Relaxed surfaces of ScTi4N5 (Immm)

Miller indices refer to the conventional cell with roughly a = 3.0 Å, b = 4.3 Å, c = 15.2 Å. A slab's termination, or an adsorbate's site, needn't be the most stable one. Unless it was free, the lattice is the bulk crystal's, which may come from another functional.

A (010) slab (20 N, 4 Sc and 16 Ti atoms), relaxed in r2SCAN:
40
Lattice="3.0248 0 0 0 15.1284 0 0 0 21.3274" pbc="T T F"
Sc 0 0 7.392
N 1.512 1.621 7.413
N 1.512 7.564 7.435
N 1.512 13.507 7.413
N 1.512 4.568 7.46
N 1.512 10.56 7.46
Ti 0 3.087 7.615
Ti 0 6.054 7.627
Ti 0 9.074 7.627
Ti 0 12.041 7.615
N 0 0 9.486
Ti 1.512 1.516 9.603
N 0 3.027 9.553
N 0 6.006 9.598
N 0 9.122 9.598
N 0 12.101 9.553
Ti 1.512 13.613 9.603
Ti 1.512 4.517 9.676
Sc 1.512 7.564 9.67
Ti 1.512 10.611 9.676
Sc 0 0 11.658
N 1.512 1.558 11.73
Ti 0 3.047 11.652
Ti 0 6.049 11.724
Ti 0 9.08 11.724
Ti 0 12.082 11.652
N 1.512 13.57 11.73
N 1.512 4.537 11.775
N 1.512 7.564 11.842
N 1.512 10.592 11.775
Ti 1.512 1.51 13.7
Ti 1.512 4.477 13.712
Ti 1.512 10.652 13.712
Ti 1.512 13.618 13.7
N 0 0 13.893
N 0 2.996 13.868
N 0 5.943 13.914
Sc 1.512 7.564 13.936
N 0 9.185 13.914
N 0 12.132 13.868

A (010) slab with Cl added as an adsorbate (1 Cl, 40 N, 8 Sc and 32 Ti atoms), relaxed in r2SCAN with the first 40 atoms held:
81
Lattice="6.0496 0 0 0 15.1284 0 0 0 21.3274" pbc="T T F"
Sc 0 0 6.142
Sc 3.025 0 6.142
N 1.512 1.621 6.163
N 4.537 1.621 6.163
N 1.512 4.568 6.21
N 4.537 4.568 6.21
N 1.512 7.564 6.185
N 4.537 7.564 6.185
N 1.512 10.56 6.21
N 4.537 10.56 6.21
N 1.512 13.507 6.163
N 4.537 13.507 6.163
Ti 0 3.087 6.365
Ti 3.025 3.087 6.365
Ti 0 6.054 6.377
Ti 3.025 6.054 6.377
Ti 0 9.074 6.377
Ti 3.025 9.074 6.377
Ti 0 12.041 6.365
Ti 3.025 12.041 6.365
N 0 0 8.236
N 3.025 0 8.236
N 0 3.027 8.303
N 3.025 3.027 8.303
N 0 6.006 8.348
N 3.025 6.006 8.348
N 0 9.122 8.348
N 3.025 9.122 8.348
N 0 12.101 8.303
N 3.025 12.101 8.303
Ti 1.512 1.516 8.353
Ti 4.537 1.516 8.353
Ti 1.512 4.517 8.426
Ti 4.537 4.517 8.426
Sc 1.512 7.564 8.42
Sc 4.537 7.564 8.42
Ti 1.512 10.611 8.426
Ti 4.537 10.611 8.426
Ti 1.512 13.613 8.353
Ti 4.537 13.613 8.353
Sc 0 0 10.408
Sc 3.025 0 10.409
Ti 0 3.042 10.404
Ti 3.025 3.044 10.395
Ti 0 12.086 10.404
Ti 3.025 12.085 10.395
N 1.512 1.559 10.478
N 4.537 1.559 10.478
N 1.517 4.537 10.521
N 4.533 4.537 10.521
Ti 0 6.068 10.504
Ti 3.025 6.081 10.506
Ti 3.025 9.047 10.506
Ti 0 9.061 10.504
N 1.517 10.591 10.521
N 4.533 10.591 10.521
N 1.512 13.57 10.478
N 4.537 13.57 10.478
N 1.513 7.564 10.624
N 4.537 7.564 10.624
Ti 1.512 1.514 12.45
Ti 4.537 1.514 12.45
Ti 1.511 4.474 12.457
Ti 4.538 4.474 12.457
N 0 5.891 12.546
N 0 9.238 12.546
Ti 1.511 10.654 12.457
Ti 4.538 10.654 12.457
Ti 1.512 13.615 12.45
Ti 4.537 13.615 12.45
N 0 0 12.638
N 3.025 0 12.638
N 0 2.99 12.608
N 3.025 2.987 12.606
N 0 12.139 12.608
N 3.025 12.142 12.606
N 3.025 5.946 12.675
N 3.025 9.182 12.675
Sc 1.483 7.564 12.853
Sc 4.567 7.564 12.853
Cl 0 7.564 15.053

A (010) slab with Cl added as an adsorbate (1 Cl, 40 N, 8 Sc and 32 Ti atoms), relaxed in r2SCAN with the first 40 atoms held:
81
Lattice="6.0496 0 0 0 15.1284 0 0 0 21.3274" pbc="T T F"
Sc 0 0 6.142
Sc 3.025 0 6.142
N 1.512 1.621 6.163
N 4.537 1.621 6.163
N 1.512 4.568 6.21
N 4.537 4.568 6.21
N 1.512 7.564 6.185
N 4.537 7.564 6.185
N 1.512 10.56 6.21
N 4.537 10.56 6.21
N 1.512 13.507 6.163
N 4.537 13.507 6.163
Ti 0 3.087 6.365
Ti 3.025 3.087 6.365
Ti 0 6.054 6.377
Ti 3.025 6.054 6.377
Ti 0 9.074 6.377
Ti 3.025 9.074 6.377
Ti 0 12.041 6.365
Ti 3.025 12.041 6.365
N 0 0 8.236
N 3.025 0 8.236
N 0 3.027 8.303
N 3.025 3.027 8.303
N 0 6.006 8.348
N 3.025 6.006 8.348
N 0 9.122 8.348
N 3.025 9.122 8.348
N 0 12.101 8.303
N 3.025 12.101 8.303
Ti 1.512 1.516 8.353
Ti 4.537 1.516 8.353
Ti 1.512 4.517 8.426
Ti 4.537 4.517 8.426
Sc 1.512 7.564 8.42
Sc 4.537 7.564 8.42
Ti 1.512 10.611 8.426
Ti 4.537 10.611 8.426
Ti 1.512 13.613 8.353
Ti 4.537 13.613 8.353
Sc -0.001 0 10.409
Sc 3.025 0 10.409
Ti 0.002 3.046 10.403
Ti 3.023 3.046 10.403
Ti 0.002 12.082 10.403
Ti 3.023 12.082 10.403
N 1.512 1.559 10.48
N 4.537 1.561 10.479
N 1.512 4.538 10.527
N 4.537 4.54 10.523
Ti 0.019 6.071 10.501
Ti 3.006 6.071 10.501
Ti 0.019 9.058 10.501
Ti 3.006 9.058 10.501
N 1.512 10.591 10.527
N 4.537 10.588 10.523
N 1.512 13.57 10.48
N 4.537 13.567 10.479
N 1.512 7.564 10.605
N 4.537 7.564 10.607
Ti 1.512 1.515 12.451
Ti 4.537 1.516 12.451
Ti 1.512 4.48 12.468
Ti 4.537 4.481 12.458
Ti 1.512 10.648 12.468
Ti 4.537 10.648 12.458
Ti 1.512 13.614 12.451
Ti 4.537 13.613 12.451
N 0 0 12.637
N 3.025 0 12.637
N 0 2.992 12.608
N 3.025 2.992 12.608
N 3.035 5.93 12.615
N 6.04 5.93 12.615
N 3.035 9.199 12.615
N 6.04 9.199 12.615
N 0 12.137 12.608
N 3.025 12.137 12.608
Sc 4.537 7.564 12.731
Sc 1.512 7.564 12.921
Cl 1.512 7.564 15.322

A (010) slab with OH added as an adsorbate (1 H, 40 N, 1 O, 8 Sc and 32 Ti atoms), relaxed in r2SCAN with the first 40 atoms held:
82
Lattice="6.0496 0 0 0 15.1284 0 0 0 21.3274" pbc="T T F"
Sc 0 0 6.142
Sc 3.025 0 6.142
N 1.512 1.621 6.163
N 4.537 1.621 6.163
N 1.512 4.568 6.21
N 4.537 4.568 6.21
N 1.512 7.564 6.185
N 4.537 7.564 6.185
N 1.512 10.56 6.21
N 4.537 10.56 6.21
N 1.512 13.507 6.163
N 4.537 13.507 6.163
Ti 0 3.087 6.365
Ti 3.025 3.087 6.365
Ti 0 6.054 6.377
Ti 3.025 6.054 6.377
Ti 0 9.074 6.377
Ti 3.025 9.074 6.377
Ti 0 12.041 6.365
Ti 3.025 12.041 6.365
N 0 0 8.236
N 3.025 0 8.236
N 0 3.027 8.303
N 3.025 3.027 8.303
N 0 6.006 8.348
N 3.025 6.006 8.348
N 0 9.122 8.348
N 3.025 9.122 8.348
N 0 12.101 8.303
N 3.025 12.101 8.303
Ti 1.512 1.516 8.353
Ti 4.537 1.516 8.353
Ti 1.512 4.517 8.426
Ti 4.537 4.517 8.426
Sc 1.512 7.564 8.42
Sc 4.537 7.564 8.42
Ti 1.512 10.611 8.426
Ti 4.537 10.611 8.426
Ti 1.512 13.613 8.353
Ti 4.537 13.613 8.353
Sc 0 0 10.406
Sc 3.025 0 10.407
Ti 0 3.04 10.403
Ti 3.025 3.042 10.392
Ti 0 12.09 10.403
Ti 3.025 12.088 10.391
N 1.512 1.558 10.476
N 4.537 1.558 10.476
N 1.518 4.535 10.519
N 4.532 4.535 10.519
Ti 0 6.069 10.503
Ti 3.025 6.084 10.51
Ti 3.025 9.042 10.511
Ti 0 9.059 10.506
N 1.518 10.592 10.518
N 4.531 10.592 10.518
N 1.512 13.572 10.475
N 4.537 13.572 10.476
N 1.511 7.564 10.63
N 4.538 7.564 10.63
Ti 1.512 1.51 12.447
Ti 4.537 1.51 12.447
Ti 1.514 10.662 12.449
Ti 4.536 10.661 12.449
Ti 1.512 13.62 12.447
Ti 4.537 13.62 12.447
Ti 1.513 4.466 12.452
Ti 4.537 4.466 12.452
N 0 5.864 12.535
N 0.001 9.274 12.544
N 0 0 12.64
N 3.025 0 12.639
N 0 2.984 12.61
N 3.025 2.982 12.609
N 0 12.146 12.612
N 3.025 12.147 12.61
N 3.025 5.941 12.689
N 3.025 9.184 12.702
Sc 1.456 7.553 12.882
Sc 4.593 7.553 12.881
O 0 7.514 14.528
H 0 8.315 15.061

A (010) slab with OH added as an adsorbate (1 H, 40 N, 1 O, 8 Sc and 32 Ti atoms), relaxed in r2SCAN with the first 40 atoms held:
82
Lattice="6.0496 0 0 0 15.1284 0 0 0 21.3274" pbc="T T F"
Sc 0 0 6.142
Sc 3.025 0 6.142
N 1.512 1.621 6.163
N 4.537 1.621 6.163
N 1.512 4.568 6.21
N 4.537 4.568 6.21
N 1.512 7.564 6.185
N 4.537 7.564 6.185
N 1.512 10.56 6.21
N 4.537 10.56 6.21
N 1.512 13.507 6.163
N 4.537 13.507 6.163
Ti 0 3.087 6.365
Ti 3.025 3.087 6.365
Ti 0 6.054 6.377
Ti 3.025 6.054 6.377
Ti 0 9.074 6.377
Ti 3.025 9.074 6.377
Ti 0 12.041 6.365
Ti 3.025 12.041 6.365
N 0 0 8.236
N 3.025 0 8.236
N 0 3.027 8.303
N 3.025 3.027 8.303
N 0 6.006 8.348
N 3.025 6.006 8.348
N 0 9.122 8.348
N 3.025 9.122 8.348
N 0 12.101 8.303
N 3.025 12.101 8.303
Ti 1.512 1.516 8.353
Ti 4.537 1.516 8.353
Ti 1.512 4.517 8.426
Ti 4.537 4.517 8.426
Sc 1.512 7.564 8.42
Sc 4.537 7.564 8.42
Ti 1.512 10.611 8.426
Ti 4.537 10.611 8.426
Ti 1.512 13.613 8.353
Ti 4.537 13.613 8.353
Sc 3.026 0 10.408
Sc 6.049 0 10.408
Ti 0.002 3.046 10.403
Ti 3.023 3.046 10.403
Ti 0.002 12.083 10.403
Ti 3.023 12.083 10.403
N 1.512 1.558 10.479
N 4.537 1.561 10.477
N 1.512 4.537 10.525
N 4.537 4.542 10.524
Ti 0.027 6.075 10.503
Ti 2.998 6.075 10.503
Ti 0.027 9.053 10.503
Ti 2.998 9.054 10.503
N 1.512 10.591 10.525
N 4.537 10.586 10.524
N 1.512 13.571 10.479
N 4.537 13.567 10.477
N 1.512 7.564 10.606
N 4.537 7.564 10.602
Ti 1.512 1.513 12.449
Ti 4.537 1.514 12.449
Ti 1.512 13.615 12.449
Ti 4.537 13.615 12.449
Ti 1.512 4.481 12.464
Ti 4.537 4.48 12.456
Ti 1.512 10.647 12.464
Ti 4.537 10.648 12.456
N 0 0 12.64
N 3.025 0 12.64
N 0 2.991 12.612
N 3.025 2.991 12.612
N 3.036 5.925 12.623
N 6.038 5.925 12.623
N 3.036 9.204 12.623
N 6.038 9.204 12.623
N 0 12.138 12.612
N 3.025 12.138 12.612
Sc 4.537 7.564 12.707
Sc 1.513 7.564 13.021
O 1.511 7.564 14.931
H 1.495 7.564 15.883

A (010) slab (40 N, 8 Sc and 32 Ti atoms), relaxed in HSE06+D4 with the first 40 atoms held:
80
Lattice="6.0496 0 0 0 15.1284 0 0 0 21.3274" pbc="T T F"
Sc 0 0 6.142
Sc 3.025 0 6.142
N 1.512 1.621 6.163
N 4.537 1.621 6.163
N 1.512 4.568 6.21
N 4.537 4.568 6.21
N 1.512 7.564 6.185
N 4.537 7.564 6.185
N 1.512 10.56 6.21
N 4.537 10.56 6.21
N 1.512 13.507 6.163
N 4.537 13.507 6.163
Ti 0 3.087 6.365
Ti 3.025 3.087 6.365
Ti 0 6.054 6.377
Ti 3.025 6.054 6.377
Ti 0 9.074 6.377
Ti 3.025 9.074 6.377
Ti 0 12.041 6.365
Ti 3.025 12.041 6.365
N 0 0 8.236
N 3.025 0 8.236
N 0 3.027 8.303
N 3.025 3.027 8.303
N 0 6.006 8.348
N 3.025 6.006 8.348
N 0 9.122 8.348
N 3.025 9.122 8.348
N 0 12.101 8.303
N 3.025 12.101 8.303
Ti 1.512 1.516 8.353
Ti 4.537 1.516 8.353
Ti 1.512 4.517 8.426
Ti 4.537 4.517 8.426
Sc 1.512 7.564 8.42
Sc 4.537 7.564 8.42
Ti 1.512 10.611 8.426
Ti 4.537 10.611 8.426
Ti 1.512 13.613 8.353
Ti 4.537 13.613 8.353
Sc 0 0 10.368
Sc 3.025 0 10.368
N 1.512 1.557 10.442
N 4.537 1.557 10.442
Ti 0 3.05 10.356
Ti 3.025 3.05 10.356
Ti 0 6.05 10.43
Ti 3.025 6.05 10.43
Ti 0 9.078 10.43
Ti 3.025 9.078 10.43
Ti 0 12.078 10.356
Ti 3.025 12.078 10.356
N 1.512 13.571 10.442
N 4.537 13.571 10.442
N 1.512 4.535 10.492
N 4.537 4.535 10.492
N 1.512 10.594 10.492
N 4.537 10.594 10.492
N 1.512 7.564 10.56
N 4.537 7.564 10.56
Ti 1.512 1.514 12.379
Ti 4.537 1.514 12.379
Ti 1.512 4.472 12.393
Ti 4.537 4.472 12.393
Ti 1.512 10.657 12.393
Ti 4.537 10.657 12.393
Ti 1.512 13.615 12.379
Ti 4.537 13.615 12.379
N 0 0 12.578
N 3.025 0 12.578
N 0 2.998 12.557
N 3.025 2.998 12.557
N 0 5.937 12.597
N 3.025 5.937 12.597
Sc 1.512 7.564 12.62
Sc 4.537 7.564 12.62
N 0 9.191 12.597
N 3.025 9.191 12.597
N 0 12.131 12.557
N 3.025 12.131 12.557

A (010) slab with Cl added as an adsorbate (1 Cl, 40 N, 8 Sc and 32 Ti atoms), relaxed in HSE06+D4 with the first 40 atoms held:
81
Lattice="6.0496 0 0 0 15.1284 0 0 0 21.3274" pbc="T T F"
Sc 0 0 6.142
Sc 3.025 0 6.142
N 1.512 1.621 6.163
N 4.537 1.621 6.163
N 1.512 4.568 6.21
N 4.537 4.568 6.21
N 1.512 7.564 6.185
N 4.537 7.564 6.185
N 1.512 10.56 6.21
N 4.537 10.56 6.21
N 1.512 13.507 6.163
N 4.537 13.507 6.163
Ti 0 3.087 6.365
Ti 3.025 3.087 6.365
Ti 0 6.054 6.377
Ti 3.025 6.054 6.377
Ti 0 9.074 6.377
Ti 3.025 9.074 6.377
Ti 0 12.041 6.365
Ti 3.025 12.041 6.365
N 0 0 8.236
N 3.025 0 8.236
N 0 3.027 8.303
N 3.025 3.027 8.303
N 0 6.006 8.348
N 3.025 6.006 8.348
N 0 9.122 8.348
N 3.025 9.122 8.348
N 0 12.101 8.303
N 3.025 12.101 8.303
Ti 1.512 1.516 8.353
Ti 4.537 1.516 8.353
Ti 1.512 4.517 8.426
Ti 4.537 4.517 8.426
Sc 1.512 7.564 8.42
Sc 4.537 7.564 8.42
Ti 1.512 10.611 8.426
Ti 4.537 10.611 8.426
Ti 1.512 13.613 8.353
Ti 4.537 13.613 8.353
Ti 3.025 3.047 10.345
Ti 3.025 12.081 10.345
Sc 0 0 10.367
Sc 3.025 0 10.369
N 1.513 1.556 10.443
N 4.536 1.556 10.443
Ti 0 3.041 10.358
Ti 0 12.088 10.358
N 1.513 13.573 10.443
N 4.536 13.573 10.443
N 1.516 4.532 10.489
N 4.533 4.532 10.489
Ti 0 6.07 10.458
Ti 3.025 6.084 10.457
Ti 3.025 9.045 10.457
Ti 0 9.058 10.458
N 1.516 10.597 10.489
N 4.533 10.597 10.489
N 1.51 7.564 10.594
N 4.539 7.564 10.594
Ti 1.512 1.512 12.38
Ti 4.538 1.512 12.38
Ti 1.509 4.465 12.388
Ti 4.541 4.465 12.388
Ti 1.509 10.664 12.388
Ti 4.541 10.664 12.388
Ti 1.512 13.616 12.38
Ti 4.538 13.616 12.38
N 3.025 2.99 12.547
N 0 5.879 12.481
N 0 9.25 12.481
N 3.025 12.138 12.547
N 0 0 12.571
N 3.025 0 12.572
N 0 2.993 12.553
N 3.025 5.939 12.604
N 3.025 9.19 12.604
N 0 12.136 12.553
Sc 1.486 7.564 12.773
Sc 4.564 7.564 12.773
Cl 0 7.564 14.96

A (010) slab with OH added as an adsorbate (1 H, 40 N, 1 O, 8 Sc and 32 Ti atoms), relaxed in HSE06+D4 with the first 40 atoms held:
82
Lattice="6.0496 0 0 0 15.1284 0 0 0 21.3274" pbc="T T F"
Sc 0 0 6.142
Sc 3.025 0 6.142
N 1.512 1.621 6.163
N 4.537 1.621 6.163
N 1.512 4.568 6.21
N 4.537 4.568 6.21
N 1.512 7.564 6.185
N 4.537 7.564 6.185
N 1.512 10.56 6.21
N 4.537 10.56 6.21
N 1.512 13.507 6.163
N 4.537 13.507 6.163
Ti 0 3.087 6.365
Ti 3.025 3.087 6.365
Ti 0 6.054 6.377
Ti 3.025 6.054 6.377
Ti 0 9.074 6.377
Ti 3.025 9.074 6.377
Ti 0 12.041 6.365
Ti 3.025 12.041 6.365
N 0 0 8.236
N 3.025 0 8.236
N 0 3.027 8.303
N 3.025 3.027 8.303
N 0 6.006 8.348
N 3.025 6.006 8.348
N 0 9.122 8.348
N 3.025 9.122 8.348
N 0 12.101 8.303
N 3.025 12.101 8.303
Ti 1.512 1.516 8.353
Ti 4.537 1.516 8.353
Ti 1.512 4.517 8.426
Ti 4.537 4.517 8.426
Sc 1.512 7.564 8.42
Sc 4.537 7.564 8.42
Ti 1.512 10.611 8.426
Ti 4.537 10.611 8.426
Ti 1.512 13.613 8.353
Ti 4.537 13.613 8.353
Ti 3.025 3.045 10.342
Ti 3.025 12.085 10.341
Sc 0 0 10.365
Sc 3.025 0 10.368
N 1.513 1.555 10.441
N 4.536 1.555 10.441
Ti 0 3.038 10.357
Ti 0 12.093 10.357
N 1.513 13.575 10.441
N 4.536 13.575 10.441
N 1.517 4.529 10.487
N 4.532 4.529 10.487
Ti 0 6.072 10.457
Ti 3.025 6.088 10.462
Ti 3.025 9.038 10.463
Ti 0 9.057 10.459
N 1.518 10.599 10.485
N 4.532 10.599 10.486
N 1.508 7.564 10.6
N 4.542 7.564 10.6
Ti 1.511 1.509 12.377
Ti 4.538 1.509 12.377
Ti 1.509 4.456 12.383
Ti 4.54 4.456 12.383
Ti 1.51 10.672 12.38
Ti 4.539 10.672 12.38
Ti 1.511 13.623 12.377
Ti 4.539 13.622 12.377
N 3.025 2.985 12.55
N 0 5.85 12.469
N 0 9.291 12.478
N 0 0 12.572
N 3.025 0 12.574
N 0 2.987 12.555
N 3.025 5.935 12.617
N 3.025 9.191 12.627
N 0 12.144 12.557
N 3.025 12.144 12.551
Sc 1.459 7.552 12.801
Sc 4.59 7.552 12.8
O 0 7.518 14.429
H 0 8.321 14.953
